Relaxed structures: Pm-3m NbRh3(100) on P6/mmm YB2(11-20)

3 cells of NbRh3(100) on 2 of YB2(11-20), with [010] along [0001]; the film is strained by +0.0% and −1.4% in the plane and +0.8% along its normal. The learned potential PET-MAD placed the film on the substrate, for up to three pairs of terminations. DFT then relaxed up to 6 Å on each side of the interface, with the rest of the substrate held and the rest of the film rigid, and the same atoms of each slab alone.

The interface (28 B, 9 Nb, 27 Rh and 14 Y atoms), relaxed in r2SCAN+rVV10:
78
Lattice="3.86 0 0 0 11.4169 0 0 0 35.84" pbc="T T F"
Y 0.005 0 7.008
Y 0.005 5.709 7.008
B 1.931 2.02 7.442
B 1.931 3.691 7.442
B 1.931 7.729 7.442
B 1.931 9.4 7.442
B 1.93 0.913 8.799
B 1.928 4.794 8.803
B 1.93 6.621 8.799
B 1.928 10.502 8.803
Y 0.001 2.855 8.882
Y 0.001 8.563 8.882
Y 0.001 0.001 10.461
B 1.93 1.908 10.531
B 1.929 3.801 10.53
Y 0.001 5.709 10.461
B 1.93 7.617 10.531
B 1.929 9.509 10.53
B 1.93 0.951 12.145
Y 0 2.854 12.145
B 1.93 4.757 12.145
B 1.93 6.66 12.145
Y 0 8.563 12.145
B 1.93 10.466 12.145
B 1.929 7.58 13.738
B 1.93 9.545 13.738
Y 0 0.027 13.835
B 1.931 1.922 13.812
B 1.931 3.787 13.812
Y 0 5.682 13.834
Y 3.859 8.563 15.309
B 1.93 6.626 15.399
B 1.93 10.499 15.399
B 1.931 0.946 15.453
Y 0.001 2.854 15.498
B 1.931 4.763 15.452
B 1.928 7.668 16.866
B 1.928 9.458 16.866
B 1.932 1.969 17.158
B 1.932 3.739 17.158
Y 0.002 5.721 17.294
Y 0.002 11.404 17.295
Rh 3.856 8.562 17.928
Rh 0.006 2.854 18.276
Rh 1.925 7.237 18.997
Rh 1.925 9.888 18.998
Rh 1.939 1.073 19.221
Rh 1.939 4.636 19.22
Nb 0.019 8.567 20.875
Nb 0.02 0.997 21.037
Nb 0.02 4.716 21.037
Rh 1.957 2.856 21.186
Rh 1.956 6.57 21.315
Rh 1.956 10.559 21.315
Rh 1.956 8.565 23
Rh 1.954 0.984 23.134
Rh 0.024 2.856 23.076
Rh 1.954 4.729 23.134
Rh 0.025 6.677 23.078
Rh 0.025 10.453 23.078
Nb 0.024 0.954 24.998
Rh 1.955 2.856 25.034
Nb 0.024 4.76 24.998
Rh 1.955 6.662 25.034
Nb 0.024 8.565 24.998
Rh 1.955 10.467 25.034
Rh 1.953 0.953 26.995
Rh 0.024 2.855 26.995
Rh 1.953 4.759 26.995
Rh 0.024 6.66 26.995
Rh 1.953 8.564 26.995
Rh 0.024 10.466 26.995
Nb 0.027 0.952 28.836
Nb 0.027 4.758 28.836
Nb 0.027 8.563 28.836
Rh 1.955 2.856 28.864
Rh 1.955 6.662 28.864
Rh 1.955 10.467 28.864

The slab of P6/mmm YB2(11-20) alone (28 B and 14 Y atoms), relaxed in r2SCAN+rVV10:
42
Lattice="3.86 0 0 0 11.4169 0 0 0 24" pbc="T T F"
Y 0.005 0 6.864
Y 0.005 5.709 6.864
B 1.931 2.02 7.298
B 1.931 3.691 7.298
B 1.931 7.729 7.298
B 1.931 9.4 7.298
B 1.93 0.913 8.655
Y 0.001 2.855 8.739
B 1.928 4.794 8.659
B 1.93 6.621 8.655
Y 0.001 8.563 8.739
B 1.928 10.502 8.659
Y 0.001 0.001 10.317
Y 0.001 5.709 10.317
B 1.93 1.908 10.387
B 1.929 3.801 10.386
B 1.93 7.617 10.387
B 1.929 9.509 10.386
B 1.93 0.951 12.001
Y 0 2.854 12.001
B 1.93 4.757 12.001
B 1.93 6.66 12.001
Y 0 8.563 12.001
B 1.93 10.466 12.001
B 1.93 1.912 13.612
B 1.93 3.796 13.612
B 1.93 7.62 13.612
B 1.93 9.505 13.612
Y 0 0 13.677
Y 0 5.708 13.677
B 1.93 0.922 15.332
Y 0 2.854 15.255
B 1.93 4.787 15.331
B 1.93 6.63 15.332
Y 0 8.562 15.255
B 1.93 10.495 15.331
B 1.93 2.032 16.691
B 1.93 3.676 16.691
B 1.93 7.74 16.691
B 1.93 9.385 16.691
Y 0.003 -0.001 17.106
Y 0.003 5.708 17.106

The strained slab of Pm-3m NbRh3(100) alone (9 Nb and 27 Rh atoms), relaxed in r2SCAN+rVV10:
36
Lattice="3.86 0 0 0 11.4169 0 0 0 23.04" pbc="T T F"
Rh 1.955 0.955 6.732
Rh 0.025 2.858 6.729
Rh 1.955 4.761 6.732
Rh 0.025 6.664 6.729
Rh 1.955 8.567 6.732
Rh 0.025 10.469 6.729
Nb 0.025 0.955 8.494
Nb 0.025 4.761 8.494
Nb 0.025 8.566 8.494
Rh 1.955 2.858 8.588
Rh 1.955 6.664 8.588
Rh 1.955 10.47 8.588
Rh 1.955 0.955 10.519
Rh 0.025 2.858 10.515
Rh 1.955 4.761 10.519
Rh 0.025 6.664 10.515
Rh 1.955 8.567 10.519
Rh 0.025 10.469 10.515
Nb 0.025 0.956 12.413
Rh 1.955 2.858 12.449
Nb 0.025 4.761 12.413
Rh 1.955 6.664 12.449
Nb 0.025 8.567 12.413
Rh 1.955 10.469 12.449
Rh 1.954 0.955 14.41
Rh 0.024 2.856 14.41
Rh 1.954 4.761 14.41
Rh 0.024 6.662 14.41
Rh 1.954 8.566 14.41
Rh 0.024 10.468 14.41
Nb 0.028 0.954 16.251
Rh 1.955 2.858 16.279
Nb 0.028 4.76 16.251
Rh 1.955 6.664 16.279
Nb 0.028 8.565 16.251
Rh 1.955 10.469 16.279

The interface (28 B, 9 Nb, 27 Rh and 14 Y atoms), relaxed in r2SCAN+rVV10:
78
Lattice="3.86 0 0 0 11.4169 0 0 0 35.84" pbc="T T F"
Y 0.005 0 7.081
Y 0.005 5.709 7.081
B 1.931 2.02 7.516
B 1.931 3.691 7.515
B 1.931 7.729 7.516
B 1.931 9.4 7.515
B 1.93 0.913 8.873
B 1.928 4.794 8.877
B 1.93 6.621 8.873
B 1.928 10.502 8.877
Y 0.001 2.855 8.956
Y 0.001 8.563 8.956
Y 0.001 0.001 10.535
Y 0.001 5.709 10.535
B 1.93 1.908 10.605
B 1.929 3.801 10.604
B 1.93 7.617 10.605
B 1.929 9.509 10.604
B 1.93 0.951 12.219
Y 0 2.854 12.219
B 1.93 4.757 12.219
B 1.93 6.66 12.219
Y 0 8.563 12.219
B 1.93 10.466 12.219
Y 3.858 0.003 13.87
B 1.928 1.917 13.852
B 1.927 3.792 13.851
Y 3.858 5.707 13.87
B 1.943 7.623 13.853
B 1.943 9.503 13.852
B 1.923 0.973 15.497
Y 3.83 2.855 15.522
B 1.923 4.736 15.497
B 1.938 6.671 15.488
B 1.939 10.454 15.487
Y 0.047 8.563 15.558
B 1.979 7.667 17.024
B 1.979 9.46 17.024
Y 0.038 0.021 17.064
B 1.909 1.964 17.101
B 1.91 3.747 17.101
Y 0.037 5.688 17.064
Rh 0.916 8.566 18.754
Nb 3.119 2.857 19.052
Rh 1.277 1.018 19.166
Rh 1.277 4.697 19.166
Nb 2.826 6.811 19.379
Nb 2.825 10.32 19.379
Rh 3.109 0.963 21.093
Rh 1.188 2.857 21.125
Rh 3.109 4.752 21.093
Rh 1.091 6.673 21.111
Rh 1.091 10.459 21.111
Rh 3.058 8.566 21.176
Rh 1.136 0.962 23.06
Nb 3.073 2.857 23.077
Rh 1.136 4.753 23.06
Nb 3.042 6.63 23.136
Rh 1.121 8.566 23.083
Nb 3.042 10.501 23.137
Rh 3.062 0.955 25.009
Rh 1.13 2.858 25.013
Rh 3.062 4.76 25.009
Rh 1.13 6.663 25.013
Rh 3.062 8.566 25.009
Rh 1.13 10.469 25.013
Rh 1.131 0.955 26.959
Nb 3.061 2.857 26.999
Rh 1.131 4.76 26.959
Nb 3.061 6.663 26.999
Rh 1.131 8.566 26.959
Nb 3.061 10.469 26.999
Rh 3.063 0.955 28.771
Rh 1.134 2.856 28.778
Rh 3.063 4.761 28.771
Rh 1.134 6.662 28.778
Rh 3.063 8.567 28.771
Rh 1.134 10.467 28.778

The strained slab of Pm-3m NbRh3(100) alone (9 Nb and 27 Rh atoms), relaxed in r2SCAN+rVV10:
36
Lattice="3.86 0 0 0 11.4169 0 0 0 23.04" pbc="T T F"
Rh 1.155 0.957 6.695
Rh 1.155 4.763 6.695
Rh 1.155 8.569 6.695
Nb 3.085 2.859 6.828
Nb 3.085 6.665 6.828
Nb 3.085 10.47 6.828
Rh 3.085 0.957 8.614
Rh 1.155 2.86 8.611
Rh 3.085 4.762 8.614
Rh 1.155 6.665 8.611
Rh 3.085 8.568 8.614
Rh 1.155 10.471 8.611
Rh 1.155 0.957 10.579
Nb 3.085 2.86 10.617
Rh 1.155 4.762 10.579
Nb 3.085 6.665 10.617
Rh 1.155 8.568 10.579
Nb 3.085 10.471 10.617
Rh 3.086 0.957 12.509
Rh 1.154 2.86 12.513
Rh 3.086 4.762 12.509
Rh 1.154 6.665 12.513
Rh 3.086 8.568 12.509
Rh 1.154 10.471 12.513
Rh 1.155 0.957 14.459
Nb 3.085 2.859 14.499
Rh 1.155 4.762 14.459
Nb 3.085 6.665 14.499
Rh 1.155 8.568 14.459
Nb 3.085 10.471 14.499
Rh 3.087 0.957 16.271
Rh 1.158 2.858 16.278
Rh 3.087 4.763 16.271
Rh 1.158 6.664 16.278
Rh 3.087 8.569 16.271
Rh 1.158 10.469 16.278
